Relaxed crystal structures

CsW2O6 (Imma), relaxed in r2SCAN+U:
{"group": "Imma", "cell": {"a": 7.287, "b": 7.335, "c": 10.384}, "sites": [["Cs", "4e", 0, 0.25, 0.6285], ["W", "4a", 0, 0, 0], ["W", "4c", 0.25, 0.25, 0.25], ["O", "4e", 0, 0.25, 0.3074], ["O", "4e", 0, 0.25, 0.9389], ["O", "16j", 0.1831, 0.0622, 0.1226]]}

LaWO3 (Pnma), relaxed in r2SCAN+U:
{"group": "Pnma", "cell": {"a": 5.892, "b": 8.089, "c": 5.664}, "sites": [["La", "4c", 0.0526, 0.25, 0.9869], ["W", "4b", 0, 0, 0.5], ["O", "4c", 0.4579, 0.25, 0.1034], ["O", "8d", 0.2975, 0.0526, 0.6982]]}

CsOsWO6 (Imma), relaxed in r2SCAN+U:
{"group": "Imma", "cell": {"a": 7.208, "b": 7.293, "c": 10.298}, "sites": [["Cs", "4e", 0, 0.25, 0.6208], ["W", "4a", 0, 0, 0], ["Os", "4c", 0.25, 0.25, 0.25], ["O", "4e", 0, 0.25, 0.3091], ["O", "4e", 0, 0.25, 0.9379], ["O", "16j", 0.1878, 0.0636, 0.1212]]}

LiOsWO6 (P-421m), relaxed in r2SCAN+U:
{"group": "P-42_1m", "cell": {"a": 4.579, "c": 9.354}, "sites": [["Li", "2c", 0, 0.5, 0.4182], ["Os", "2c", 0, 0.5, 0.0811], ["W", "2c", 0, 0.5, 0.7269], ["O", "4e", 0.3033, 0.8033, 0.0775], ["O", "4e", 0.2888, 0.7888, 0.7745], ["O", "4e", 0.2958, 0.7958, 0.3946]]}

MgWTcO6 (P-421m), relaxed in r2SCAN+U:
{"group": "P-42_1m", "cell": {"a": 4.639, "c": 9.206}, "sites": [["Mg", "2c", 0, 0.5, 0.4108], ["Tc", "2c", 0, 0.5, 0.0805], ["W", "2c", 0, 0.5, 0.734], ["O", "4e", 0.3068, 0.8068, 0.0862], ["O", "4e", 0.2901, 0.7901, 0.7605], ["O", "4e", 0.3036, 0.8036, 0.4034]]}

LiRuWO6 (P-421m), relaxed in r2SCAN+U:
{"group": "P-42_1m", "cell": {"a": 4.572, "c": 9.302}, "sites": [["Li", "2c", 0, 0.5, 0.4173], ["Ru", "2c", 0, 0.5, 0.0807], ["W", "2c", 0, 0.5, 0.7283], ["O", "4e", 0.3043, 0.8043, 0.0782], ["O", "4e", 0.29, 0.79, 0.7752], ["O", "4e", 0.2955, 0.7955, 0.3942]]}

NaRuWO6 (P21), relaxed in r2SCAN+U:
{"group": "P2_1", "cell": {"a": 5.326, "b": 5.281, "c": 7.57, "beta": 89.73}, "sites": [["Na", "2a", 0.78, 0.995, 0.2315], ["Ru", "2a", 0.7481, 0.5002, 0.0013], ["W", "2a", 0.7435, 0.4772, 0.5034], ["O", "2a", 0.2413, 0.0501, 0.2564], ["O", "2a", 0.2603, 0.9453, 0.7433], ["O", "2a", 0.0342, 0.7152, 0.0244], ["O", "2a", 0.4634, 0.2884, 0.9747], ["O", "2a", 0.0466, 0.7025, 0.4758], ["O", "2a", 0.4454, 0.3027, 0.5312]]}

LiRuWO6 (P-421m), relaxed in r2SCAN+U:
{"group": "P-42_1m", "cell": {"a": 4.638, "c": 8.925}, "sites": [["W", "2c", 0, 0.5, 0.4082], ["Ru", "2c", 0, 0.5, 0.0699], ["Li", "2c", 0, 0.5, 0.7486], ["O", "4e", 0.2938, 0.7938, 0.0749], ["O", "4e", 0.3125, 0.8125, 0.7493], ["O", "4e", 0.288, 0.788, 0.4354]]}
